Relaxed structures from a DFT study of Ir on W's site at the 1/2⟨111⟩ edge dislocation in W (Im-3m)

They can include metastable forms and reference structures, such as a clean host or a free molecule. Learned potentials proposed many of the starting structures, and made any amorphous part.

The defect in the dipole's cell (IrW608), relaxed in PBEsol with the first 428 atoms held:
609
Lattice="39.8148 0 0 0.4843 31.2347 -2.5757 0 0 7.7272" pbc="T T T"
W 0.711 15.689 -1.291
W 3.355 15.82 -1.294
W 16.659 15.759 -1.286
W 6.01 15.929 -1.294
W 14.012 15.882 -1.284
W 8.679 15.984 -1.291
W 11.351 15.967 -1.287
W 0.592 20.234 -1.29
W 3.272 20.339 -1.292
W 16.762 20.297 -1.286
W 5.967 20.417 -1.292
W 11.377 20.444 -1.288
W 14.076 20.389 -1.286
W 8.672 20.455 -1.29
W 0.388 24.712 -1.285
W 3.152 24.807 -1.289
W 16.925 24.777 -1.291
W 5.909 24.88 -1.291
W 8.663 24.918 -1.29
W 11.415 24.911 -1.289
W 14.168 24.861 -1.289
W 22.781 28.905 -1.29
W 19.92 29.047 -1.291
W 37.164 28.962 -1.287
W 40.011 29.091 -1.287
W 3.028 29.21 -1.289
W 17.08 29.177 -1.29
W 5.849 29.31 -1.29
W 14.257 29.289 -1.29
W 8.653 29.368 -1.291
W 11.45 29.361 -1.29
W 5.374 9.097 -0.057
W 7.901 9.272 -0.063
W 0.574 0.068 -0.001
W 17.627 0.074 -0.002
W 3.426 0.197 -0.001
W 14.772 0.211 -0.003
W 6.273 0.311 -0.003
W 11.928 0.324 0
W 9.102 0.365 -0.002
W 26.237 4.12 -0.001
W 29.012 4.095 0
W 31.789 4.123 0.001
W 23.455 4.192 0
W 34.573 4.195 0
W 20.657 4.295 0.002
W 37.372 4.295 -0.003
W 0.37 4.408 -0.006
W 17.84 4.415 0.005
W 3.21 4.536 -0.01
W 14.991 4.553 0.006
W 6.105 4.687 -0.01
W 12.079 4.715 -0.001
W 9.093 4.819 0
W 23.569 8.638 -0.002
W 26.292 8.576 -0.002
W 29.019 8.553 -0.001
W 31.748 8.574 0.001
W 34.474 8.634 0.002
W 20.855 8.729 0.001
W 37.193 8.722 -0.002
W 18.154 8.838 0.008
W 39.901 8.827 -0.008
W 2.76 8.949 -0.023
W 15.489 8.968 0.026
W 10.375 9.293 0.041
W 18.364 13.384 -0.001
W 39.701 13.363 0
W 2.523 13.502 -0.004
W 15.731 13.528 0.002
W 5.157 13.643 -0.005
W 7.801 13.742 -0.004
W 13.098 13.666 0.002
W 10.452 13.753 0
W 2.43 18.047 -0.005
W 5.097 18.148 -0.005
W 15.82 18.071 0.002
W 7.779 18.21 -0.003
W 10.468 18.217 0
W 13.151 18.166 0.002
W 2.308 22.552 -0.002
W 5.031 22.632 -0.004
W 15.933 22.578 -0.001
W 7.758 22.681 -0.003
W 10.486 22.687 -0.001
W 13.212 22.651 0
W 18.875 26.91 -0.005
W 39.164 26.873 0.003
W 2.158 26.983 0
W 16.072 27.02 -0.002
W 4.952 27.076 -0.002
W 7.733 27.134 -0.003
W 10.508 27.145 -0.002
W 13.285 27.104 -0.001
W 27.611 30.897 -0.001
W 30.434 30.887 0.001
W 24.773 30.992 0
W 33.269 30.965 0
W 21.919 31.124 0
W 36.119 31.087 -0.002
W 38.972 31.217 -0.001
W 12.895 9.13 0.063
W 7.845 6.914 1.249
W 25.276 1.925 1.288
W 28.078 1.872 1.288
W 30.875 1.887 1.288
W 22.458 2.027 1.288
W 33.685 1.962 1.288
W 36.509 2.071 1.286
W 19.623 2.152 1.289
W 39.346 2.193 1.285
W 2.385 2.325 1.284
W 16.77 2.29 1.288
W 13.895 2.44 1.286
W 5.261 2.468 1.286
W 8.141 2.579 1.282
W 11.014 2.568 1.288
W 28.098 6.325 1.287
W 30.85 6.332 1.288
W 22.591 6.436 1.289
W 25.346 6.362 1.287
W 33.605 6.383 1.288
W 19.829 6.534 1.292
W 36.365 6.465 1.286
W 17.058 6.646 1.3
W 39.13 6.564 1.281
W 2.091 6.674 1.271
W 4.908 6.789 1.259
W 14.248 6.765 1.31
W 11.331 6.902 1.325
W 36.219 10.936 1.29
W 20.054 11.022 1.287
W 38.894 11.047 1.287
W 17.401 11.149 1.293
W 1.731 11.175 1.279
W 4.355 11.326 1.27
W 14.775 11.3 1.302
W 6.958 11.479 1.267
W 9.565 11.543 1.288
W 12.173 11.461 1.306
W 1.592 15.734 1.284
W 17.539 15.714 1.289
W 14.896 15.844 1.292
W 4.239 15.86 1.281
W 12.24 15.945 1.29
W 6.899 15.955 1.283
W 9.57 15.986 1.287
W 1.483 20.271 1.284
W 17.653 20.261 1.288
W 4.169 20.369 1.283
W 6.868 20.435 1.285
W 12.278 20.431 1.289
W 14.973 20.361 1.29
W 9.574 20.457 1.287
W 1.309 24.746 1.289
W 17.845 24.745 1.283
W 4.072 24.835 1.286
W 15.086 24.836 1.286
W 6.828 24.898 1.285
W 9.58 24.921 1.286
W 12.332 24.899 1.287
W 35.253 28.87 1.289
W 20.871 29.001 1.285
W 38.115 29.006 1.289
W 1.141 29.131 1.288
W 18.025 29.135 1.285
W 3.97 29.246 1.286
W 6.786 29.336 1.285
W 12.383 29.343 1.285
W 15.196 29.255 1.286
W 9.586 29.374 1.285
W 3.644 8.994 2.544
W 6.228 9.16 2.504
W 8.746 9.3 2.54
W 18.579 0.028 2.575
W 1.525 0.112 2.575
W 4.377 0.238 2.574
W 15.724 0.166 2.573
W 7.218 0.338 2.571
W 12.874 0.291 2.574
W 10.042 0.362 2.574
W 27.163 4.106 2.575
W 29.937 4.099 2.576
W 32.716 4.143 2.576
W 24.384 4.164 2.575
W 35.505 4.226 2.575
W 21.591 4.258 2.577
W 38.308 4.331 2.572
W 1.313 4.449 2.568
W 18.781 4.373 2.579
W 15.946 4.505 2.583
W 4.167 4.583 2.566
W 7.089 4.737 2.574
W 13.058 4.661 2.581
W 10.076 4.81 2.566
W 24.476 8.614 2.573
W 27.2 8.563 2.574
W 29.928 8.555 2.576
W 32.656 8.59 2.577
W 21.758 8.696 2.575
W 35.381 8.661 2.577
W 19.052 8.8 2.581
W 38.098 8.755 2.572
W 0.982 8.865 2.564
W 16.375 8.921 2.593
W 13.754 9.07 2.625
W 11.222 9.255 2.642
W 19.244 13.339 2.574
W 37.936 13.276 2.577
W 0.766 13.408 2.574
W 16.608 13.479 2.577
W 3.401 13.55 2.571
W 13.976 13.623 2.578
W 6.037 13.683 2.571
W 11.336 13.732 2.577
W 8.685 13.758 2.573
W 0.66 17.966 2.572
W 16.705 18.033 2.577
W 3.317 18.084 2.57
W 14.043 18.138 2.578
W 5.99 18.174 2.571
W 8.675 18.219 2.573
W 11.364 18.205 2.576
W 0.498 22.487 2.577
W 16.838 22.548 2.574
W 3.215 22.581 2.572
W 14.12 22.63 2.576
W 5.939 22.653 2.572
W 8.667 22.688 2.573
W 11.395 22.68 2.575
W 19.814 26.871 2.57
W 40.102 26.911 2.577
W 3.09 27.016 2.574
W 17.005 26.986 2.572
W 5.88 27.1 2.573
W 8.658 27.144 2.573
W 11.433 27.137 2.574
W 14.212 27.08 2.574
W 28.553 30.881 2.576
W 31.377 30.904 2.578
W 25.72 30.953 2.575
W 34.218 31.004 2.575
W 22.871 31.078 2.576
W 37.07 31.13 2.574
W 20.015 31.216 2.575
W 3.022 6.712 3.841
W 5.87 6.835 3.829
W 5.223 11.382 3.842
W 7.826 11.514 3.846
W 26.212 1.9 3.864
W 29.01 1.869 3.864
W 31.81 1.906 3.864
W 23.399 1.989 3.863
W 34.625 1.996 3.863
W 20.57 2.109 3.864
W 37.454 2.111 3.861
W 0.48 2.236 3.86
W 17.724 2.243 3.864
W 3.342 2.372 3.86
W 14.856 2.39 3.862
W 6.223 2.512 3.862
W 11.973 2.532 3.86
W 9.099 2.584 3.859
W 26.263 6.345 3.862
W 29.015 6.322 3.863
W 31.768 6.345 3.864
W 23.51 6.408 3.863
W 34.524 6.407 3.863
W 20.75 6.499 3.866
W 37.286 6.497 3.86
W 0.238 6.599 3.854
W 17.984 6.607 3.872
W 15.193 6.724 3.884
W 8.96 6.919 3.85
W 12.319 6.864 3.899
W 20.943 10.983 3.861
W 37.113 10.971 3.865
W 18.283 11.105 3.866
W 39.78 11.088 3.86
W 2.609 11.222 3.852
W 15.648 11.246 3.874
W 13.041 11.413 3.883
W 10.437 11.53 3.874
W 39.646 15.643 3.862
W 18.419 15.668 3.863
W 2.473 15.778 3.858
W 15.778 15.802 3.867
W 5.124 15.897 3.857
W 13.127 15.916 3.867
W 7.788 15.974 3.86
W 10.46 15.981 3.864
W 2.377 20.306 3.859
W 15.868 20.331 3.865
W 5.068 20.395 3.859
W 7.77 20.447 3.861
W 13.178 20.412 3.865
W 10.476 20.453 3.863
W 18.767 24.71 3.857
W 39.28 24.678 3.868
W 2.231 24.778 3.863
W 16.005 24.808 3.861
W 4.99 24.859 3.861
W 7.746 24.911 3.861
W 10.498 24.919 3.862
W 13.25 24.882 3.862
W 36.209 28.917 3.865
W 21.824 28.954 3.861
W 39.063 29.049 3.864
W 18.971 29.092 3.86
W 2.086 29.171 3.863
W 16.137 29.217 3.861
W 4.91 29.28 3.861
W 13.319 29.319 3.861
W 7.72 29.356 3.861
W 10.518 29.371 3.861
W 16.676 0.12 5.149
W 5.325 0.277 5.149
W 13.822 0.253 5.149
W 8.161 0.356 5.148
W 36.438 4.259 5.149
W 39.246 4.369 5.146
W 2.259 4.491 5.142
W 5.133 4.634 5.141
W 11.078 4.768 5.137
W 25.384 8.593 5.149
W 39.001 8.79 5.146
W 1.873 8.905 5.135
W 4.513 9.043 5.108
W 7.064 9.223 5.073
W 20.125 13.295 5.148
W 1.645 13.455 5.149
W 4.278 13.598 5.146
W 6.918 13.717 5.147
W 1.544 18.008 5.147
W 4.206 18.118 5.146
W 6.884 18.195 5.147
W 17.742 22.515 5.148
W 4.122 22.608 5.147
W 6.848 22.669 5.148
W 20.755 26.829 5.144
W 17.939 26.949 5.147
W 6.806 27.119 5.148
W 9.583 27.148 5.149
W 15.141 27.052 5.149
W 39.438 0.025 5.15
W 2.475 0.155 5.151
W 10.984 0.347 5.151
W 25.311 4.14 5.151
W 28.088 4.098 5.151
W 30.863 4.108 5.152
W 22.524 4.224 5.152
W 33.644 4.167 5.151
W 19.72 4.334 5.154
W 16.896 4.459 5.158
W 14.028 4.606 5.156
W 8.095 4.783 5.159
W 28.11 8.556 5.15
W 30.838 8.562 5.152
W 33.565 8.611 5.153
W 22.663 8.666 5.15
W 36.287 8.69 5.151
W 19.952 8.763 5.154
W 17.263 8.878 5.163
W 14.616 9.017 5.187
W 12.057 9.2 5.225
W 9.556 9.3 5.156
W 38.819 13.319 5.152
W 17.486 13.431 5.151
W 14.854 13.577 5.154
W 12.218 13.703 5.154
W 9.568 13.762 5.15
W 17.589 17.992 5.153
W 14.932 18.106 5.154
W 9.572 18.221 5.15
W 12.259 18.189 5.153
W 1.403 22.52 5.151
W 15.027 22.606 5.151
W 9.577 22.69 5.15
W 12.304 22.668 5.151
W 38.225 26.834 5.155
W 1.223 26.947 5.152
W 4.022 27.047 5.15
W 12.358 27.123 5.15
W 26.667 30.92 5.15
W 29.493 30.878 5.151
W 32.322 30.931 5.152
W 23.822 31.034 5.152
W 35.168 31.045 5.15
W 20.968 31.17 5.151
W 38.021 31.173 5.15
W 27.145 1.883 6.44
W 29.943 1.875 6.44
W 32.746 1.932 6.439
W 24.338 1.955 6.439
W 35.567 2.032 6.438
W 21.515 2.067 6.44
W 18.675 2.197 6.44
W 38.399 2.151 6.436
W 1.431 2.28 6.436
W 15.814 2.339 6.439
W 4.301 2.42 6.437
W 12.933 2.49 6.436
W 7.182 2.55 6.436
W 10.057 2.582 6.439
W 27.181 6.332 6.438
W 29.933 6.325 6.439
W 24.428 6.383 6.439
W 32.686 6.362 6.44
W 35.444 6.435 6.438
W 21.671 6.467 6.441
W 38.208 6.53 6.435
W 1.163 6.636 6.426
W 18.907 6.569 6.446
W 3.961 6.749 6.413
W 6.849 6.882 6.393
W 21.835 10.947 6.436
W 38.005 11.008 6.439
W 0.849 11.131 6.433
W 19.167 11.063 6.44
W 16.523 11.196 6.447
W 3.483 11.273 6.424
W 6.089 11.435 6.417
W 8.694 11.537 6.429
W 16.128 6.685 6.456
W 13.293 6.811 6.466
W 10.273 6.922 6.451
W 13.906 11.357 6.457
W 11.304 11.501 6.455
W 27.316 19.748 -1.358
W 19.3 15.623 -1.289
W 29.916 19.707 -1.256
W 32.512 19.795 -1.253
W 24.701 19.894 -1.31
W 35.119 19.965 -1.269
W 22.08 20.051 -1.301
W 37.751 20.11 -1.281
W 19.434 20.182 -1.291
W 28.274 24.337 -1.304
W 25.295 24.435 -1.316
W 34.626 24.491 -1.262
W 22.467 24.56 -1.307
W 37.43 24.606 -1.276
W 19.689 24.674 -1.296
W 28.535 28.66 -1.29
W 31.408 28.686 -1.285
W 25.657 28.759 -1.288
W 34.288 28.816 -1.287
W 31.714 24.342 -1.248
W 26.562 22.052 -0.08
W 29.024 13.02 -0.001
W 31.712 13.048 0.003
W 23.666 13.142 -0.003
W 26.338 13.059 -0.003
W 34.389 13.124 0.002
W 37.052 13.233 0.003
W 21.008 13.254 -0.004
W 29.031 17.487 0.001
W 31.679 17.526 0.008
W 26.387 17.552 -0.006
W 34.32 17.639 0.009
W 23.749 17.673 -0.009
W 21.116 17.816 -0.003
W 36.953 17.785 0.003
W 18.474 17.949 0
W 39.593 17.922 -0.002
W 29.07 21.937 -0.021
W 23.993 22.231 -0.041
W 36.726 22.336 0.018
W 21.34 22.366 -0.015
W 18.646 22.48 -0.005
W 39.411 22.452 0.004
W 30.478 26.447 -0.008
W 27.49 26.494 0.008
W 24.563 26.641 -0.006
W 33.446 26.595 0.008
W 36.331 26.75 0.007
W 21.698 26.785 -0.009
W 31.551 21.998 0.08
W 34.093 22.192 0.051
W 25.418 10.833 1.284
W 28.12 10.792 1.286
W 30.826 10.795 1.288
W 33.527 10.848 1.291
W 22.729 10.915 1.284
W 25.477 15.341 1.287
W 28.137 15.267 1.287
W 30.813 15.258 1.285
W 33.474 15.344 1.295
W 22.821 15.446 1.281
W 36.125 15.461 1.293
W 20.18 15.578 1.285
W 38.766 15.597 1.288
W 28.166 19.729 1.25
W 25.572 19.837 1.253
W 33.382 19.848 1.314
W 22.956 20.003 1.272
W 35.994 20.016 1.303
W 20.316 20.14 1.282
W 38.632 20.153 1.291
W 29.445 24.336 1.28
W 26.273 24.385 1.256
W 32.704 24.391 1.324
W 23.4 24.52 1.263
W 35.567 24.532 1.309
W 20.612 24.637 1.276
W 38.356 24.643 1.296
W 26.617 28.717 1.29
W 29.493 28.659 1.289
W 32.367 28.724 1.288
W 23.736 28.856 1.286
W 30.765 19.723 1.354
W 27.401 21.976 2.508
W 24.861 22.185 2.519
W 27.232 13.04 2.573
W 29.92 13.025 2.577
W 24.555 13.11 2.571
W 32.607 13.066 2.58
W 21.892 13.214 2.572
W 35.279 13.157 2.579
W 27.283 17.542 2.584
W 29.924 17.459 2.566
W 24.628 17.628 2.569
W 32.562 17.557 2.588
W 35.199 17.686 2.583
W 21.993 17.768 2.57
W 37.834 17.831 2.577
W 19.356 17.906 2.575
W 29.896 21.967 2.596
W 34.963 22.244 2.613
W 22.228 22.325 2.554
W 19.548 22.444 2.568
W 37.619 22.378 2.588
W 28.498 26.45 2.589
W 31.481 26.488 2.57
W 25.528 26.588 2.569
W 22.647 26.74 2.566
W 34.417 26.653 2.582
W 37.28 26.793 2.582
W 32.392 22.059 2.659
W 26.408 19.796 3.831
W 23.824 19.952 3.842
W 27.255 24.338 3.824
W 24.344 24.479 3.837
W 21.538 24.598 3.849
W 26.318 10.815 3.86
W 29.021 10.786 3.863
W 31.727 10.809 3.865
W 23.623 10.883 3.86
W 34.427 10.873 3.866
W 26.359 15.304 3.859
W 29.027 15.259 3.862
W 31.697 15.287 3.869
W 23.703 15.406 3.858
W 34.358 15.379 3.87
W 21.06 15.533 3.86
W 37.005 15.506 3.867
Ir 29.042 19.668 3.851
W 31.673 19.76 3.898
W 34.256 19.911 3.89
W 21.2 20.097 3.855
W 36.87 20.065 3.874
W 18.544 20.222 3.862
W 39.52 20.194 3.864
W 30.701 24.31 3.882
W 33.674 24.445 3.892
W 36.501 24.569 3.88
W 27.576 28.682 3.864
W 30.451 28.664 3.867
W 24.695 28.807 3.863
W 33.328 28.768 3.864
W 28.128 13.029 5.15
W 25.444 13.08 5.147
W 22.778 13.176 5.148
W 30.783 17.521 5.145
W 25.505 17.587 5.139
W 22.87 17.721 5.145
W 20.234 17.861 5.149
W 28.224 21.973 5.105
W 25.715 22.119 5.081
W 23.112 22.279 5.122
W 20.444 22.406 5.141
W 26.502 26.537 5.146
W 23.601 26.692 5.143
W 30.816 13.033 5.153
W 33.498 13.094 5.156
W 36.167 13.194 5.155
W 28.139 17.471 5.165
W 33.441 17.595 5.159
W 36.076 17.735 5.158
W 38.711 17.877 5.151
W 30.705 21.93 5.203
W 33.229 22.141 5.221
W 35.839 22.292 5.178
W 38.511 22.415 5.16
W 29.492 26.424 5.152
W 32.472 26.541 5.157
W 35.377 26.703 5.159
W 27.217 10.799 6.438
W 29.923 10.79 6.44
W 32.628 10.825 6.441
W 24.52 10.858 6.435
W 35.323 10.903 6.442
W 27.243 15.271 6.442
W 29.917 15.261 6.44
W 32.582 15.32 6.439
W 24.587 15.368 6.433
W 35.241 15.419 6.446
W 21.939 15.488 6.434
W 37.886 15.551 6.442
